Relaxed structures: Pbam Ca2SnO4(101) on P42/mnm SnO2(100)

1 cell of Ca2SnO4(101) on 4 of SnO2(100), with [10-1] along [001]; the film is strained by −1.8% and −3.1% in the plane and +2.2% along its normal. The learned potential PET-MAD placed the film on the substrate, for up to three pairs of terminations. DFT then relaxed up to 6 Å on each side of the interface, with the rest of the substrate held and the rest of the film rigid, and the same atoms of each slab alone.

The interface (26 Ca, 116 O and 45 Sn atoms), relaxed in r2SCAN+rVV10:
187
Lattice="6.4097 0 0 0 9.5039 0 0 0 51.84" pbc="T T F"
O 3.204 1.725 6.65
O 6.409 1.725 6.65
O 3.204 6.477 6.65
O 6.409 6.477 6.65
Sn 1.601 2.321 7.684
Sn 4.806 2.321 7.684
Sn 1.601 7.073 7.684
Sn 4.806 7.073 7.684
O 0 3.425 8.543
O 3.205 3.425 8.543
O 0 8.177 8.543
O 3.205 8.177 8.543
O 1.601 0.973 9.201
O 4.806 0.973 9.201
O 1.601 5.725 9.201
O 4.806 5.725 9.201
Sn 3.203 0.005 10.086
Sn 6.408 0.005 10.086
Sn 3.203 4.757 10.086
Sn 6.408 4.757 10.086
O 1.601 3.822 10.993
O 4.806 3.822 10.993
O 1.601 8.574 10.993
O 4.806 8.574 10.993
O 0 1.451 11.545
O 3.205 1.451 11.545
O 0 6.203 11.545
O 3.205 6.203 11.545
Sn 1.602 2.376 12.458
Sn 4.807 2.376 12.458
Sn 1.602 7.128 12.458
Sn 4.807 7.128 12.458
O 0 3.3 13.381
O 3.205 3.3 13.381
O 0 8.052 13.381
O 3.205 8.052 13.381
O 1.602 0.923 13.91
O 4.807 0.923 13.91
O 1.602 5.676 13.91
O 4.807 5.676 13.91
Sn 0 0 14.834
Sn 3.205 0 14.834
Sn 0 4.752 14.834
Sn 3.205 4.752 14.834
O 1.602 3.828 15.757
O 4.807 3.828 15.757
O 1.602 8.58 15.757
O 4.807 8.58 15.757
O 0 1.452 16.286
O 3.205 1.452 16.286
O 0 6.204 16.286
O 3.205 6.204 16.286
Sn 1.602 2.376 17.21
Sn 4.807 2.376 17.21
Sn 1.602 7.128 17.21
Sn 4.807 7.128 17.21
O 0 3.3 18.133
O 3.205 3.3 18.133
O 0 8.052 18.133
O 3.205 8.052 18.133
O 1.602 0.923 18.662
O 4.807 0.923 18.662
O 1.602 5.676 18.662
O 4.807 5.676 18.662
Sn 0 0 19.586
Sn 3.205 0 19.586
Sn 0 4.752 19.586
Sn 3.205 4.752 19.586
O 4.803 3.824 20.446
O 1.605 3.826 20.467
O 1.6 8.563 20.527
O 4.81 8.56 20.519
O 0.01 1.442 21.035
O 3.192 1.442 21.042
O 0.008 6.179 21.081
O 3.19 6.187 21.064
Sn 4.808 2.411 21.906
Sn 1.593 2.423 21.953
Sn 1.605 7.107 21.993
Sn 4.802 7.087 21.972
O 6.386 3.42 22.724
O 3.215 3.369 22.77
O 6.399 8.043 22.921
O 3.222 8.07 22.889
O 1.612 1.008 23.449
O 4.84 1.004 23.384
O 4.753 5.724 23.488
O 1.611 5.826 23.608
Sn 3.26 0.005 24.277
Sn 0.017 9.488 24.312
Sn 3.182 4.64 24.39
Sn 6.382 4.719 24.357
O 1.526 3.546 24.957
O 4.839 3.64 25.174
O 1.669 8.886 25.375
O 4.834 9.081 25.489
O 6.142 5.812 26.101
O 3.097 5.343 26.335
Ca 1.506 7.037 26.802
Ca 1.945 3.201 27.088
Sn 4.862 4.574 27.16
O 4.011 2.829 27.698
O 0.414 8.976 27.999
O 0.161 3.919 28.118
O 2.995 7.673 28.306
Ca 5.75 1.552 28.392
Ca 5.173 7.693 28.812
Sn 2.175 9.357 28.901
O 1.613 1.759 28.985
O 4.452 5.261 29.116
O 4.133 0.414 29.557
O 0.545 6.5 29.672
Ca 3.405 2.897 29.913
Sn 6.291 4.661 30.07
Ca 2.727 6.346 30.253
O 5.573 2.83 30.52
O 1.78 4.183 30.931
O 1.89 8.965 30.88
O 4.484 7.557 31.143
Ca 0.936 1.66 31.352
Sn 3.844 9.408 31.6
Ca 0.268 7.637 31.775
O 3.144 1.759 31.968
O 5.909 5.135 32.158
O 5.725 0.373 32.383
O 2.071 6.51 32.618
Ca 4.928 2.947 32.78
Sn 1.396 4.661 33.007
Ca 4.273 6.373 33.233
O 0.719 2.811 33.396
O 3.473 8.951 33.63
O 3.303 4.197 33.834
O 6.058 7.565 34.068
Ca 2.505 1.623 34.231
Sn 5.381 9.413 34.457
Ca 1.85 7.701 34.684
O 4.708 1.76 34.846
O 1.051 5.123 35.082
O 0.881 0.373 35.285
O 3.636 6.51 35.52
Ca 0.084 2.947 35.682
Sn 2.961 4.661 35.909
Ca 5.839 6.373 36.135
O 2.285 2.811 36.298
O 5.039 8.951 36.533
O 4.869 4.197 36.736
O 1.214 7.565 36.97
Ca 4.071 1.623 37.133
Sn 0.537 9.413 37.359
Ca 3.416 7.701 37.587
O 6.274 1.76 37.748
O 2.617 5.123 37.984
O 2.447 0.373 38.187
O 5.202 6.51 38.422
Ca 1.65 2.947 38.584
Sn 4.527 4.661 38.811
Ca 0.995 6.373 39.037
O 3.85 2.811 39.2
O 0.195 8.951 39.435
O 0.025 4.197 39.638
O 2.766 7.557 39.857
Ca 5.676 1.678 40.053
Sn 2.075 9.411 40.232
Ca 4.971 7.669 40.451
O 1.446 1.754 40.667
O 4.047 0.342 40.934
O 4.164 5.156 40.867
O 0.322 6.541 41.316
Ca 3.207 2.965 41.486
Sn 6.042 4.686 41.733
Ca 2.519 6.413 41.917
O 5.401 2.832 42.155
O 1.811 8.905 42.296
O 1.577 4.242 42.42
O 4.281 7.533 42.86
Sn 3.776 9.483 42.931
Ca 0.787 1.595 43.117
Ca 0.152 7.716 43.385
O 3.005 1.704 43.477
O 5.784 5.286 43.778
O 5.51 0.264 43.905
O 1.841 6.54 44.313
Sn 1.331 4.568 44.457
Ca 4.675 2.793 44.559
Ca 4.013 6.264 44.818
O 0.443 2.926 44.995
O 3.188 4.312 45.184

The strained slab of Pbam Ca2SnO4(101) alone (26 Ca, 52 O and 13 Sn atoms), relaxed in r2SCAN+rVV10:
91
Lattice="6.4097 0 0 0 9.5039 0 0 0 32" pbc="T T F"
O 2.723 5 6.746
O 5.465 6.376 6.909
Ca 1.897 3.047 7.092
Ca 1.23 6.519 7.363
Sn 4.582 4.736 7.452
O 4.066 2.772 7.598
O 0.398 9.034 8.021
O 0.118 4.006 8.123
O 2.907 7.611 8.424
Ca 5.75 1.584 8.522
Ca 5.123 7.699 8.795
O 1.628 1.768 9.039
Sn 2.138 9.328 8.975
O 4.335 5.07 9.477
O 4.094 0.401 9.614
O 0.513 6.466 9.741
Ca 3.388 2.886 9.985
Sn 6.28 4.614 10.171
Ca 2.705 6.342 10.417
O 5.585 2.762 10.589
O 1.748 4.145 11.035
O 1.859 8.96 10.965
O 4.464 7.551 11.238
Ca 0.933 1.636 11.456
Sn 3.83 9.397 11.678
Ca 0.234 7.621 11.853
O 3.139 1.748 12.048
O 5.898 5.111 12.252
O 5.708 0.356 12.473
O 2.054 6.492 12.709
Ca 4.911 2.93 12.871
Sn 1.379 4.643 13.098
Ca 4.256 6.355 13.324
O 0.702 2.793 13.486
O 3.456 8.933 13.721
O 3.286 4.179 13.924
O 6.04 7.547 14.159
Ca 2.488 1.605 14.321
Sn 5.364 9.396 14.548
Ca 1.833 7.684 14.775
O 4.691 1.742 14.937
O 1.034 5.106 15.173
O 0.864 0.356 15.375
O 3.619 6.492 15.611
Ca 0.067 2.93 15.773
Sn 2.944 4.643 16
Ca 5.822 6.355 16.226
O 2.268 2.793 16.389
O 5.022 8.933 16.623
O 4.852 4.179 16.826
O 1.197 7.547 17.061
Ca 4.054 1.605 17.224
Sn 0.52 9.396 17.45
Ca 3.399 7.684 17.677
O 6.256 1.742 17.839
O 2.6 5.106 18.075
O 2.43 0.356 18.277
O 5.185 6.492 18.513
Ca 1.633 2.93 18.675
Sn 4.51 4.643 18.902
Ca 0.978 6.355 19.128
O 3.833 2.793 19.291
O 0.178 8.933 19.526
O 0.008 4.179 19.729
O 2.749 7.54 19.947
Ca 5.659 1.661 20.143
Sn 2.058 9.393 20.323
Ca 4.954 7.652 20.541
O 1.429 1.736 20.758
O 4.03 0.324 21.025
O 4.147 5.138 20.958
O 0.305 6.524 21.407
Ca 3.19 2.948 21.577
Sn 6.025 4.669 21.824
Ca 2.502 6.396 22.008
O 5.384 2.815 22.245
O 1.794 8.888 22.386
O 1.56 4.225 22.511
O 4.264 7.515 22.951
Sn 3.759 9.465 23.022
Ca 0.77 1.578 23.208
Ca 0.135 7.699 23.476
O 2.988 1.686 23.567
O 5.767 5.268 23.869
O 5.492 0.247 23.996
O 1.824 6.522 24.404
Sn 1.314 4.551 24.548
Ca 4.658 2.775 24.65
Ca 3.996 6.246 24.909
O 0.426 2.908 25.086
O 3.171 4.295 25.275
